Relaxed point defects in Gd2BeB2O7 (P-421m)

Each is one defect in a periodic cell, named by the atoms that it adds and removes. Nearby atoms may have rearranged, and its site needn't be the most stable one. Unless it was free, the lattice is the bulk crystal's, which may come from another functional.

One interstitial H atom (B8Be4Gd8HO28, net moment 1 μB), relaxed in r2SCAN with the lattice free:
49
Lattice="7.2432 0.0656 4.6356 0.0525 7.2104 4.6551 -0.0574 -7.1899 4.6241" pbc="T T T"
Gd 2.405 1.224 2.342
O 2.62 -0.941 3.444
O 0.515 1.353 3.728
O 2.233 3.031 3.75
B 0.967 -4.589 4.355
B 0.952 2.637 4.377
Be 3.585 -3.534 4.625
Be 0.05 0.105 4.646
Be 3.464 3.567 4.6
B 2.648 -0.931 4.885
B 4.643 1.045 4.868
O 3.696 0.02 5.405
O 3.065 -2.23 5.517
O 1.379 -0.39 5.535
O 5.957 0.661 5.501
O 4.169 2.346 5.495
O 3.089 4.932 5.48
O 1.379 6.681 5.509
O 0.953 -4.592 5.789
O 6.228 -2.513 5.821
O 0.985 2.634 5.816
Gd 1.192 -2.343 6.878
Gd 6.044 2.489 6.896
Gd 1.278 4.828 6.895
Gd 4.847 -1.141 7.022
Gd 2.439 1.244 6.978
Gd 4.876 6.084 7.026
O 4.576 -6.151 8.057
O 4.569 -3.178 8.143
O 2.633 -0.916 8.06
O 4.651 1.05 8.071
O 6.831 -1.179 8.411
O 0.58 1.341 8.368
O 2.316 3.097 8.391
O 4.954 4.252 8.403
O 6.711 5.996 8.411
O 7.177 -3.53 8.488
O 7.228 3.7 8.493
H 5.213 -3.072 8.859
B 6.272 4.692 9.035
B 7.01 -2.312 9.277
Be 0.002 0.044 9.262
B 2.621 -0.936 9.488
B 4.627 1.054 9.506
O 3.628 0.049 10.029
O 5.932 0.626 10.146
O 4.19 2.348 10.133
O 6.206 -2.493 10.433
Gd 6.04 2.471 11.519
